Relaxed structures from a DFT study of In on Si's site at the Si core of the basal 30° Shockley partial in SiC (P63mc)

They can include metastable forms and reference structures, such as a clean host or a free molecule. Learned potentials proposed many of the starting structures, and made any amorphous part.

The defect in the dipole's cell (C448InSi447, charge -1), relaxed in r2SCAN:
896
Lattice="19.1785 -20.1684 -0.681 18.2296 20.1684 0.7312 0 0 12.3107" pbc="T T T"
Si 11.868 0.265 0.048
Si 17.141 0.311 0.034
Si 20.81 -2.202 0.137
C 15.391 -0.33 0.089
C 17.276 -17.957 0.189
Si 20.837 -17.333 0.193
C 20.889 -15.442 0.247
C 20.892 -5.358 0.245
Si 19.102 -4.73 0.231
C 24.392 -2.85 0.194
C 19.043 -2.836 0.161
Si 15.489 -2.219 0.195
Si 26.162 -2.168 0.196
C 15.556 -15.433 0.282
Si 19.114 -14.809 0.257
C 19.142 -12.914 0.289
C 24.502 -12.928 0.314
Si 15.585 -12.288 0.323
Si 20.926 -12.291 0.291
C 15.593 -10.402 0.324
C 20.932 -10.4 0.303
Si 17.369 -9.772 0.302
Si 22.713 -9.765 0.324
C 17.361 -7.879 0.285
C 22.704 -7.867 0.319
Si 15.582 -7.26 0.299
Si 20.917 -7.246 0.285
C 15.56 -5.375 0.273
Si 13.781 -4.755 0.313
Si 24.455 -4.719 0.284
C 13.739 -2.862 0.277
Si 10.249 -2.318 0.338
C 13.808 -12.9 0.363
C 10.258 -10.385 0.427
C 26.288 -10.406 0.385
Si 12.037 -9.772 0.375
C 12.033 -7.889 0.356
Si 10.253 -7.284 0.417
Si 26.283 -7.213 0.394
C 10.249 -5.412 0.422
C 26.274 -5.306 0.361
Si 28.071 -9.769 0.451
C 28.066 -7.86 0.478
Si 8.479 -4.784 0.496
C 8.486 -2.905 0.535
C 31.677 -5.358 0.598
Si 29.896 -4.709 0.552
C 29.951 -2.828 0.62
Si 4.999 -2.221 0.65
Si 8.668 0.248 0.591
C 3.222 -2.845 0.665
Si 31.76 -2.191 0.694
C 5.076 -0.327 0.748
Si 3.328 0.312 0.776
Si 35.43 0.32 0.836
C 31.927 -0.3 0.85
Si 30.181 0.326 0.895
C 3.428 2.203 0.872
Si 7.051 2.788 0.937
C 8.848 2.115 0.989
C 30.209 2.238 1.016
Si 33.742 2.844 0.957
C 7.091 4.684 0.996
Si 5.304 5.338 0.963
Si 7.112 7.86 1.041
Si 28.48 2.987 1.135
Si 10.698 5.297 1.123
Si 32.018 5.374 1.066
C 10.69 7.21 1.124
C 28.502 4.853 1.174
Si 26.713 5.426 1.24
C 26.71 7.307 1.233
Si 12.473 7.852 1.207
Si 28.49 7.908 1.173
C 12.465 9.751 1.217
Si 24.927 10.401 1.228
C 24.929 12.283 1.223
Si 12.474 12.92 1.248
C 25.002 2.246 1.312
C 12.497 4.683 1.259
C 23.18 4.754 1.324
Si 16.078 5.349 1.329
Si 21.405 5.371 1.345
C 16.052 7.245 1.285
C 21.383 7.265 1.311
Si 17.829 7.875 1.305
Si 23.153 7.9 1.286
C 17.819 9.765 1.293
C 23.149 9.781 1.267
Si 14.25 10.388 1.262
Si 19.598 10.399 1.293
C 14.255 12.288 1.282
C 19.604 12.292 1.3
Si 17.828 12.915 1.308
Si 23.159 12.909 1.27
C 17.855 14.804 1.339
C 23.175 14.792 1.3
Si 16.082 15.438 1.338
Si 21.411 15.431 1.336
Si 25.055 0.331 1.447
C 14.339 2.19 1.424
C 19.702 2.215 1.432
Si 12.524 2.786 1.355
Si 17.917 2.836 1.43
Si 23.23 2.859 1.372
C 17.864 4.726 1.36
C 16.137 17.333 1.399
Si 17.925 17.964 1.416
C 23.308 -0.303 1.546
Si 19.8 0.318 1.54
C 18.012 19.859 1.494
C 18.051 -0.322 1.578
Si 14.45 0.298 1.602
C 19.936 -17.959 1.718
Si 18.17 -17.329 1.736
C 16.389 -2.846 1.734
C 21.714 -2.829 1.702
Si 18.146 -2.211 1.689
Si 23.487 -2.188 1.694
C 12.66 -0.351 1.695
C 18.219 -15.439 1.791
Si 16.448 -14.805 1.82
Si 21.794 -14.815 1.795
C 21.82 -12.917 1.827
Si 18.252 -12.29 1.833
C 18.26 -10.402 1.839
Si 20.039 -9.769 1.839
C 14.695 -7.879 1.847
C 20.029 -7.874 1.826
Si 18.247 -7.253 1.818
C 18.222 -5.366 1.783
C 23.572 -5.352 1.829
Si 16.44 -4.739 1.794
Si 21.776 -4.722 1.78
C 27.193 -2.729 1.822
Si 12.827 -2.234 1.808
C 16.473 -12.912 1.852
Si 12.927 -12.271 1.913
Si 23.607 -12.295 1.85
C 12.93 -10.393 1.906
C 23.609 -10.399 1.87
Si 14.703 -9.77 1.866
Si 25.394 -9.762 1.915
C 25.386 -7.853 1.922
Si 12.913 -7.265 1.883
Si 23.593 -7.238 1.866
C 12.893 -5.378 1.868
Si 11.113 -4.757 1.944
Si 27.184 -4.655 1.908
Si 9.364 -9.772 1.974
C 9.362 -7.896 1.962
Si 7.589 -7.275 2.022
Si 28.963 -7.227 2.036
C 7.598 -5.399 2.045
C 11.066 -2.831 1.951
C 28.971 -5.328 2.055
Si 5.839 -4.75 2.105
Si 7.665 -2.259 2.117
Si 29.044 -2.159 2.14
Si 32.583 -4.723 2.16
C 5.877 -2.856 2.163
C 32.641 -2.829 2.23
Si 2.35 -2.208 2.215
C 7.828 -0.367 2.195
Si 34.436 -2.201 2.267
C 2.425 -0.314 2.292
Si 0.673 0.319 2.315
Si 6.027 0.287 2.276
C 29.28 -0.295 2.444
C 34.541 -0.306 2.369
Si 32.782 0.328 2.405
Si 27.613 0.548 2.379
C 6.127 2.175 2.444
Si 4.346 2.82 2.428
C 32.853 2.221 2.493
C 4.396 4.713 2.486
Si 9.781 2.727 2.62
Si 31.092 2.857 2.556
C 9.791 4.645 2.626
C 31.13 4.752 2.612
Si 8.001 5.309 2.559
C 8.008 7.22 2.585
C 27.621 2.381 2.71
Si 29.375 5.429 2.697
C 29.382 7.308 2.707
Si 9.793 7.849 2.653
C 9.787 9.753 2.68
Si 11.569 10.392 2.746
Si 25.854 2.914 2.822
C 25.827 4.793 2.798
Si 13.396 5.329 2.8
Si 24.056 5.396 2.845
C 13.375 7.23 2.761
C 24.043 7.284 2.821
Si 15.155 7.865 2.812
Si 20.494 7.883 2.847
Si 25.819 7.905 2.777
C 15.145 9.758 2.807
C 20.486 9.771 2.83
C 25.815 9.781 2.759
Si 16.926 10.394 2.829
Si 22.262 10.403 2.811
C 11.569 12.297 2.773
C 16.933 12.29 2.842
C 22.268 12.292 2.812
Si 15.154 12.915 2.83
Si 20.496 12.915 2.839
C 11.606 2.136 2.897
C 22.353 2.229 2.934
C 15.19 4.713 2.869
C 20.525 4.736 2.896
Si 18.746 5.36 2.892
C 18.721 7.255 2.851
C 15.181 14.805 2.862
C 20.518 14.802 2.87
Si 18.75 15.436 2.887
C 18.799 17.329 2.944
C 26.03 -0.259 3.018
C 17.035 2.206 2.978
Si 15.239 2.824 2.952
Si 20.577 2.846 2.955
C 15.399 -0.334 3.134
C 20.683 -0.313 3.103
Si 17.146 0.31 3.092
Si 22.431 0.33 3.056
C 19.042 -2.836 3.244
Si 20.807 -2.2 3.219
C 17.277 -17.956 3.266
Si 20.839 -17.333 3.268
C 20.891 -15.442 3.324
Si 19.116 -14.809 3.334
C 15.561 -5.375 3.348
C 20.89 -5.357 3.326
Si 19.101 -4.73 3.311
C 13.74 -2.866 3.334
C 24.436 -2.796 3.267
Si 15.489 -2.222 3.26
Si 26.226 -2.119 3.286
Si 11.79 0.255 3.296
C 15.558 -15.432 3.359
C 13.81 -12.901 3.44
C 19.143 -12.913 3.366
C 24.5 -12.925 3.391
Si 15.587 -12.287 3.399
Si 20.926 -12.291 3.368
C 15.594 -10.402 3.399
C 20.932 -10.4 3.38
Si 17.37 -9.772 3.379
Si 22.713 -9.766 3.403
C 12.033 -7.89 3.433
C 17.362 -7.879 3.362
C 22.702 -7.869 3.4
Si 15.583 -7.26 3.377
Si 20.916 -7.246 3.365
C 26.278 -5.305 3.44
Si 13.782 -4.757 3.385
Si 24.473 -4.694 3.359
C 10.256 -10.384 3.506
C 26.288 -10.406 3.463
Si 12.037 -9.772 3.451
Si 28.07 -9.769 3.529
Si 10.253 -7.285 3.485
Si 26.283 -7.212 3.471
C 10.248 -5.414 3.492
C 28.065 -7.86 3.556
Si 8.476 -4.79 3.584
Si 29.891 -4.699 3.626
C 8.474 -2.916 3.646
Si 10.228 -2.316 3.598
C 31.672 -5.353 3.675
C 3.223 -2.844 3.736
C 29.935 -2.805 3.693
Si 5.001 -2.221 3.719
Si 31.748 -2.186 3.772
C 5.086 -0.326 3.791
Si 3.333 0.312 3.832
Si 8.594 0.263 3.841
C 31.869 -0.292 3.929
Si 35.434 0.321 3.915
C 3.431 2.202 3.946
Si 30.1 0.35 3.993
Si 7.037 2.803 4.022
Si 33.743 2.847 4.034
Si 5.301 5.343 4.042
C 8.813 2.139 4.085
C 30.208 2.242 4.104
C 7.083 4.695 4.075
Si 32.021 5.375 4.143
Si 7.111 7.86 4.118
C 10.217 -0.506 4.16
Si 28.474 2.93 4.228
C 28.491 4.81 4.247
Si 10.7 5.297 4.197
C 10.691 7.21 4.2
C 12.503 4.688 4.33
Si 26.715 5.414 4.318
C 26.711 7.298 4.31
Si 12.473 7.852 4.284
Si 28.489 7.91 4.251
C 12.465 9.752 4.294
C 23.15 9.778 4.344
Si 14.249 10.389 4.34
Si 24.927 10.401 4.305
C 24.929 12.284 4.3
Si 12.471 12.923 4.326
Si 23.159 12.909 4.345
C 24.995 2.259 4.394
Si 12.537 2.796 4.426
Si 23.225 2.863 4.449
C 17.863 4.725 4.439
C 23.182 4.754 4.401
Si 16.076 5.348 4.407
Si 21.406 5.372 4.421
C 16.052 7.244 4.363
C 21.384 7.265 4.388
Si 17.828 7.875 4.383
Si 23.155 7.896 4.362
C 17.818 9.765 4.371
Si 19.597 10.398 4.371
C 14.254 12.289 4.359
C 19.604 12.292 4.378
Si 17.829 12.914 4.386
C 17.855 14.804 4.417
C 23.175 14.793 4.373
Si 16.083 15.438 4.416
Si 21.411 15.431 4.411
Si 25.103 0.363 4.512
C 14.355 2.191 4.496
C 19.7 2.215 4.51
Si 17.914 2.835 4.508
C 16.14 17.332 4.477
Si 17.927 17.964 4.494
C 23.35 -0.291 4.598
Si 19.789 0.319 4.62
C 18.014 19.859 4.574
C 18.032 -0.32 4.66
Si 14.534 0.297 4.664
C 19.94 -17.96 4.795
Si 18.173 -17.328 4.812
C 16.378 -2.842 4.814
C 21.726 -2.822 4.775
Si 18.138 -2.209 4.768
Si 23.501 -2.175 4.767
C 12.845 -0.366 4.752
C 18.221 -15.438 4.868
Si 16.45 -14.804 4.897
Si 21.791 -14.811 4.874
C 16.474 -12.91 4.93
C 21.818 -12.915 4.905
Si 18.253 -12.289 4.91
Si 23.607 -12.295 4.929
C 18.26 -10.401 4.917
C 23.61 -10.399 4.949
Si 14.708 -9.776 4.944
Si 20.038 -9.769 4.917
C 14.705 -7.892 4.925
C 20.028 -7.873 4.905
Si 18.245 -7.253 4.896
Si 23.596 -7.231 4.94
C 12.927 -5.417 4.945
C 18.219 -5.365 4.861
C 23.578 -5.338 4.899
Si 16.434 -4.737 4.873
Si 21.781 -4.717 4.856
C 27.195 -2.734 4.905
Si 12.872 -2.261 4.882
Si 12.927 -12.272 4.988
C 12.93 -10.393 4.983
Si 25.393 -9.76 4.993
C 9.364 -7.887 5.04
C 25.386 -7.85 5
Si 12.93 -7.285 4.961
Si 11.153 -4.837 5.018
Si 27.186 -4.657 4.986
C 11.166 -3.007 5.021
Si 9.365 -9.767 5.052
Si 7.588 -7.277 5.101
Si 28.963 -7.226 5.113
C 7.59 -5.403 5.125
C 28.972 -5.325 5.131
Si 5.829 -4.755 5.183
Si 32.583 -4.723 5.235
C 5.844 -2.869 5.242
Si 7.602 -2.251 5.199
Si 29.022 -2.146 5.222
C 32.641 -2.829 5.3
Si 2.358 -2.209 5.292
Si 34.437 -2.201 5.34
C 7.616 -0.357 5.295
C 2.446 -0.313 5.368
C 34.537 -0.306 5.437
Si 0.684 0.318 5.39
Si 5.93 0.303 5.368
C 29.164 -0.262 5.512
Si 32.78 0.331 5.464
C 6.103 2.189 5.524
Si 4.335 2.832 5.508
C 32.855 2.223 5.568
Si 31.098 2.864 5.633
C 4.39 4.72 5.564
Si 8.003 5.31 5.636
Si 9.8 2.74 5.687
C 9.797 4.652 5.702
C 31.132 4.755 5.687
C 8.009 7.221 5.663
Si 9.793 7.848 5.731
C 27.593 2.373 5.781
Si 29.375 5.424 5.761
C 13.374 7.228 5.84
C 29.381 7.303 5.777
C 9.787 9.752 5.758
C 25.816 9.781 5.836
Si 11.569 10.392 5.824
C 10.244 -0.515 5.9
Si 25.838 2.925 5.902
C 15.188 4.713 5.949
C 25.824 4.798 5.879
Si 13.393 5.326 5.881
Si 24.054 5.399 5.924
C 18.721 7.255 5.928
C 24.043 7.285 5.899
Si 15.154 7.865 5.889
Si 20.495 7.883 5.925
Si 25.82 7.904 5.854
C 15.144 9.758 5.885
C 20.487 9.771 5.908
Si 16.926 10.393 5.907
Si 22.263 10.402 5.887
C 11.569 12.298 5.85
C 16.933 12.29 5.92
C 22.269 12.292 5.889
Si 15.153 12.915 5.908
Si 20.497 12.915 5.916
C 15.181 14.805 5.939
C 20.52 14.802 5.947
C 11.637 2.154 5.957
C 22.356 2.23 6.012
Si 15.234 2.823 6.032
Si 20.578 2.846 6.033
C 20.527 4.736 5.973
Si 18.747 5.36 5.969
Si 18.752 15.436 5.964
C 18.804 17.33 6.022
C 25.944 -0.284 6.061
Si 22.451 0.334 6.121
C 17.031 2.206 6.059
C 15.388 -0.33 6.244
C 20.698 -0.311 6.171
Si 11.867 0.265 6.203
Si 17.138 0.311 6.189
Si 27.59 0.553 6.15
C 17.278 -17.955 6.341
Si 20.838 -17.332 6.348
C 19.046 -2.834 6.317
C 24.428 -2.801 6.348
Si 20.813 -2.199 6.293
C 15.559 -15.43 6.435
C 20.89 -15.442 6.403
Si 19.115 -14.808 6.413
C 19.143 -12.913 6.444
Si 20.926 -12.29 6.446
C 17.361 -7.879 6.441
Si 20.917 -7.244 6.441
C 15.56 -5.375 6.428
C 20.893 -5.355 6.401
Si 19.103 -4.729 6.387
Si 24.471 -4.695 6.438
C 13.738 -2.862 6.432
Si 15.487 -2.218 6.351
Si 26.208 -2.135 6.361
C 13.811 -12.898 6.516
C 24.502 -12.928 6.469
Si 15.587 -12.287 6.478
C 15.594 -10.401 6.479
C 20.932 -10.399 6.458
C 26.288 -10.406 6.541
Si 12.037 -9.771 6.53
Si 17.37 -9.772 6.457
Si 22.714 -9.763 6.48
C 12.033 -7.889 6.511
C 22.704 -7.863 6.475
Si 15.582 -7.26 6.454
Si 26.283 -7.211 6.55
C 26.279 -5.302 6.518
Si 13.78 -4.755 6.468
Si 10.249 -2.317 6.493
C 10.257 -10.383 6.58
Si 28.07 -9.769 6.607
C 28.065 -7.859 6.633
Si 10.253 -7.284 6.572
C 10.249 -5.411 6.577
Si 8.479 -4.784 6.651
Si 29.894 -4.699 6.698
C 8.486 -2.905 6.691
Si 8.667 0.248 6.747
C 31.674 -5.353 6.751
C 3.222 -2.845 6.82
C 29.943 -2.803 6.756
Si 4.999 -2.221 6.805
Si 31.757 -2.191 6.842
C 5.077 -0.327 6.903
Si 3.329 0.312 6.931
C 31.891 -0.296 6.984
Si 35.436 0.322 6.984
C 3.429 2.203 7.027
Si 30.147 0.344 7.057
C 8.848 2.115 7.145
Si 7.051 2.787 7.093
Si 33.746 2.849 7.109
Si 5.304 5.338 7.119
C 30.208 2.245 7.174
C 7.091 4.684 7.151
Si 32.023 5.378 7.219
Si 7.112 7.86 7.196
Si 28.483 2.973 7.297
C 28.496 4.834 7.315
Si 10.698 5.297 7.278
C 10.69 7.21 7.28
Si 28.49 7.911 7.324
C 12.497 4.683 7.415
Si 26.713 5.419 7.398
C 16.052 7.246 7.439
C 26.711 7.301 7.388
Si 12.473 7.853 7.362
Si 23.156 7.896 7.441
C 12.465 9.752 7.372
C 17.818 9.765 7.448
C 23.15 9.777 7.421
Si 14.249 10.389 7.417
Si 19.597 10.399 7.448
Si 24.927 10.4 7.383
C 14.254 12.289 7.437
C 24.929 12.283 7.378
Si 12.472 12.923 7.403
Si 23.159 12.909 7.425
C 24.997 2.253 7.477
Si 12.524 2.786 7.511
Si 23.223 2.863 7.532
C 17.863 4.726 7.515
C 23.182 4.754 7.48
Si 16.077 5.349 7.484
Si 21.406 5.371 7.5
C 21.384 7.265 7.466
Si 17.828 7.876 7.46
C 19.604 12.292 7.454
Si 17.829 12.915 7.463
C 17.855 14.804 7.493
C 23.175 14.792 7.456
Si 16.083 15.438 7.492
Si 21.411 15.431 7.492
Si 25.072 0.351 7.606
C 14.339 2.19 7.58
C 19.7 2.216 7.586
Si 17.916 2.837 7.584
C 16.14 17.332 7.551
Si 17.927 17.964 7.569
C 18.016 19.859 7.645
C 18.047 -0.322 7.73
C 23.334 -0.296 7.687
Si 19.794 0.32 7.691
Si 18.145 -2.21 7.843
Si 14.449 0.299 7.758
C 19.936 -17.959 7.873
Si 18.17 -17.328 7.89
C 18.219 -15.438 7.946
C 18.222 -5.365 7.937
Si 16.439 -4.739 7.949
Si 21.78 -4.717 7.934
C 16.388 -2.846 7.889
C 21.724 -2.823 7.855
Si 23.499 -2.179 7.853
C 12.66 -0.351 7.851
Si 16.449 -14.805 7.976
Si 21.794 -14.815 7.951
C 16.473 -12.911 8.008
C 21.82 -12.917 7.983
Si 18.253 -12.29 7.988
Si 23.607 -12.295 8.005
C 18.26 -10.402 7.995
C 23.61 -10.399 8.024
Si 14.704 -9.768 8.021
Si 20.038 -9.769 7.994
C 14.695 -7.878 8.002
C 20.029 -7.874 7.981
Si 12.913 -7.265 8.039
Si 18.247 -7.253 7.973
Si 23.596 -7.23 8.019
C 12.893 -5.378 8.023
C 23.579 -5.336 7.979
C 27.208 -2.722 7.98
Si 12.826 -2.234 7.964
Si 12.929 -12.268 8.065
C 12.931 -10.391 8.06
Si 9.365 -9.772 8.13
Si 25.393 -9.76 8.07
C 9.362 -7.895 8.117
C 25.386 -7.85 8.078
Si 11.113 -4.757 8.099
Si 27.19 -4.653 8.064
C 11.065 -2.831 8.107
Si 7.589 -7.275 8.177
Si 28.964 -7.226 8.189
C 7.598 -5.399 8.2
C 28.975 -5.326 8.204
Si 5.839 -4.75 8.26
Si 32.584 -4.724 8.313
C 5.877 -2.856 8.318
Si 7.665 -2.259 8.272
Si 29.059 -2.161 8.301
C 32.644 -2.829 8.376
Si 2.35 -2.208 8.37
Si 34.44 -2.2 8.416
C 7.828 -0.367 8.35
C 2.426 -0.314 8.447
Si 6.027 0.287 8.432
C 34.548 -0.306 8.507
Si 0.673 0.319 8.468
Si 32.794 0.332 8.537
Si 27.644 0.552 8.522
C 29.291 -0.295 8.603
C 6.127 2.175 8.599
C 32.858 2.225 8.64
Si 4.346 2.82 8.584
C 4.396 4.712 8.642
Si 31.1 2.866 8.714
Si 8.001 5.309 8.714
C 8.008 7.22 8.74
Si 9.781 2.727 8.775
C 9.791 4.645 8.781
C 31.134 4.759 8.761
Si 29.38 5.44 8.838
C 29.384 7.315 8.85
Si 9.793 7.849 8.808
C 9.787 9.753 8.835
C 27.626 2.378 8.861
C 13.375 7.23 8.916
Si 25.819 7.906 8.933
C 25.815 9.781 8.913
Si 11.57 10.392 8.901
C 11.57 12.297 8.927
Si 25.853 2.913 8.99
C 15.19 4.713 9.024
C 25.83 4.792 8.957
Si 13.396 5.329 8.956
Si 18.745 5.361 9.046
Si 24.057 5.396 9.004
C 18.72 7.255 9.006
C 24.044 7.284 8.978
Si 15.155 7.865 8.967
Si 20.494 7.884 9.002
C 15.145 9.758 8.962
C 20.486 9.771 8.985
Si 16.926 10.394 8.984
Si 22.262 10.403 8.964
C 16.934 12.29 8.997
C 22.268 12.292 8.966
Si 15.154 12.914 8.986
Si 20.496 12.915 8.994
C 15.182 14.805 9.016
C 20.518 14.802 9.025
Si 18.75 15.436 9.042
C 11.606 2.136 9.053
C 17.034 2.206 9.133
C 22.348 2.232 9.087
Si 15.238 2.824 9.107
Si 20.574 2.847 9.11
C 20.524 4.737 9.05
C 18.799 17.33 9.099
C 20.676 -0.313 9.243
C 26.047 -0.246 9.159
Si 17.145 0.31 9.246
Si 22.421 0.334 9.198
C 15.398 -0.334 9.288
C 17.277 -17.956 9.42
Si 20.838 -17.333 9.424
C 19.041 -2.836 9.396
C 24.444 -2.788 9.426
Si 15.489 -2.222 9.415
Si 20.807 -2.199 9.371
C 15.557 -15.432 9.514
C 20.89 -15.443 9.48
Si 19.115 -14.81 9.49
C 19.142 -12.914 9.522
C 24.5 -12.925 9.547
Si 20.926 -12.291 9.523
C 20.932 -10.401 9.535
Si 17.369 -9.772 9.534
C 17.361 -7.879 9.517
Si 15.583 -7.26 9.532
Si 20.916 -7.246 9.518
C 15.561 -5.375 9.503
C 20.891 -5.357 9.478
Si 13.782 -4.757 9.54
Si 19.101 -4.729 9.465
Si 24.477 -4.69 9.517
C 13.74 -2.866 9.489
Si 26.238 -2.115 9.451
Si 11.791 0.255 9.452
C 13.809 -12.899 9.594
Si 15.586 -12.287 9.554
C 15.594 -10.402 9.554
C 26.288 -10.406 9.618
Si 12.038 -9.772 9.606
Si 22.713 -9.766 9.556
C 12.034 -7.889 9.589
C 22.702 -7.869 9.55
Si 10.253 -7.285 9.641
Si 26.284 -7.21 9.627
C 10.248 -5.414 9.647
C 26.281 -5.302 9.594
C 10.258 -10.383 9.66
Si 28.071 -9.768 9.684
C 28.066 -7.859 9.71
Si 8.476 -4.79 9.74
C 31.679 -5.359 9.829
Si 29.899 -4.711 9.776
C 8.474 -2.916 9.801
C 29.956 -2.831 9.832
Si 10.228 -2.316 9.753
C 3.222 -2.844 9.892
Si 5.001 -2.221 9.874
Si 31.763 -2.185 9.92
C 5.085 -0.327 9.947
Si 3.332 0.312 9.988
Si 8.594 0.263 9.996
C 31.924 -0.293 10.053
Si 30.173 0.344 10.132
Si 35.433 0.321 10.065
C 3.431 2.202 10.102
C 8.813 2.139 10.241
Si 7.037 2.803 10.178
Si 33.744 2.846 10.188
C 7.083 4.695 10.23
Si 5.301 5.343 10.197
C 10.217 -0.506 10.316
C 30.218 2.247 10.251
Si 32.02 5.377 10.298
Si 7.111 7.86 10.273
Si 28.489 2.973 10.373
C 28.505 4.848 10.376
Si 10.7 5.297 10.352
C 10.691 7.21 10.356
Si 12.473 7.852 10.439
Si 28.49 7.911 10.403
C 12.466 9.751 10.449
C 12.503 4.688 10.486
Si 26.717 5.423 10.475
C 16.052 7.244 10.518
C 21.382 7.267 10.543
C 26.711 7.305 10.464
Si 17.828 7.875 10.538
Si 23.153 7.9 10.517
C 17.818 9.765 10.526
C 23.149 9.781 10.497
Si 14.25 10.388 10.495
Si 19.597 10.398 10.526
Si 24.927 10.402 10.46
C 14.256 12.287 10.515
C 19.604 12.292 10.533
C 24.929 12.284 10.455
Si 12.475 12.92 10.481
Si 17.829 12.915 10.541
Si 23.159 12.91 10.5
C 23.175 14.793 10.529
C 24.99 2.257 10.551
Si 12.537 2.796 10.582
Si 23.223 2.864 10.606
C 17.862 4.725 10.594
C 23.178 4.757 10.557
Si 16.076 5.348 10.562
Si 21.404 5.373 10.576
C 17.855 14.804 10.572
Si 16.083 15.438 10.571
Si 21.411 15.432 10.567
C 16.138 17.333 10.63
Si 17.926 17.964 10.649
C 23.308 -0.292 10.726
Si 25.064 0.35 10.669
C 14.356 2.191 10.652
C 19.699 2.215 10.665
Si 17.914 2.834 10.663
C 18.013 19.859 10.727
C 18.032 -0.321 10.813
Si 14.535 0.297 10.82
Si 19.789 0.318 10.772
C 21.72 -2.826 10.926
Si 18.138 -2.21 10.922
Si 23.495 -2.176 10.926
C 12.845 -0.366 10.907
C 19.938 -17.96 10.951
Si 18.17 -17.33 10.969
C 18.219 -15.44 11.024
Si 21.79 -14.812 11.029
C 18.219 -5.365 11.015
C 23.574 -5.349 11.047
Si 16.434 -4.737 11.028
Si 21.779 -4.72 11.009
C 16.378 -2.843 10.968
Si 12.872 -2.26 11.038
Si 16.447 -14.806 11.054
C 16.472 -12.911 11.086
C 21.818 -12.915 11.061
Si 12.926 -12.271 11.145
Si 18.252 -12.29 11.066
Si 23.606 -12.295 11.084
C 12.931 -10.392 11.138
C 18.26 -10.402 11.072
C 23.61 -10.399 11.103
Si 14.708 -9.775 11.099
Si 20.038 -9.769 11.071
Si 25.394 -9.761 11.147
C 14.706 -7.891 11.08
C 20.028 -7.874 11.059
Si 12.93 -7.285 11.116
Si 18.245 -7.253 11.051
Si 23.594 -7.237 11.092
C 12.927 -5.417 11.1
Si 27.19 -4.654 11.142
C 27.209 -2.73 11.063
Si 9.366 -9.769 11.208
C 9.365 -7.887 11.196
C 25.387 -7.852 11.154
Si 11.153 -4.837 11.174
C 11.166 -3.007 11.176
Si 7.588 -7.277 11.256
Si 28.965 -7.226 11.268
C 7.59 -5.404 11.281
C 28.976 -5.327 11.286
Si 5.829 -4.756 11.338
Si 32.583 -4.724 11.392
C 5.844 -2.869 11.398
Si 7.602 -2.251 11.354
Si 2.356 -2.209 11.448
Si 29.081 -2.172 11.371
C 32.642 -2.829 11.457
Si 34.438 -2.2 11.497
C 7.615 -0.357 11.451
C 2.443 -0.313 11.524
Si 0.68 0.317 11.547
Si 5.93 0.303 11.523
C 29.434 -0.372 11.624
C 34.546 -0.307 11.592
Si 32.791 0.327 11.621
C 6.103 2.189 11.68
C 32.857 2.221 11.723
Si 4.335 2.832 11.664
C 4.39 4.72 11.72
Si 9.8 2.74 11.843
Si 31.098 2.862 11.789
C 31.131 4.756 11.842
Si 8.003 5.31 11.791
C 8.009 7.221 11.818
C 27.601 2.583 11.907
C 9.797 4.652 11.858
Si 29.374 5.43 11.917
C 29.381 7.308 11.932
Si 9.793 7.848 11.886
C 9.788 9.753 11.913
Si 25.841 2.96 12.048
C 25.803 4.832 12.034
Si 13.393 5.325 12.037
C 13.374 7.228 11.995
Si 15.154 7.864 12.045
Si 25.817 7.907 12.01
C 15.144 9.757 12.04
C 25.816 9.784 11.991
Si 11.57 10.391 11.979
Si 22.263 10.404 12.043
C 11.571 12.296 12.005
C 22.269 12.294 12.044
C 10.244 -0.515 12.055
In 27.591 0.491 12.132
C 11.637 2.154 12.112
C 15.189 4.712 12.105
C 20.526 4.736 12.128
Si 18.747 5.36 12.124
Si 24.044 5.414 12.08
C 18.721 7.255 12.084
C 24.035 7.298 12.055
Si 20.494 7.884 12.08
C 20.486 9.771 12.063
Si 16.926 10.393 12.062
C 16.933 12.29 12.075
Si 15.154 12.914 12.064
Si 20.497 12.915 12.072
C 15.181 14.805 12.094
C 20.52 14.803 12.102
Si 18.751 15.436 12.12
C 25.713 -0.409 12.208
C 17.032 2.206 12.215
C 22.354 2.228 12.167
Si 15.235 2.823 12.188
Si 20.578 2.845 12.188
C 18.802 17.331 12.177
C 20.691 -0.314 12.325
Si 22.444 0.329 12.275
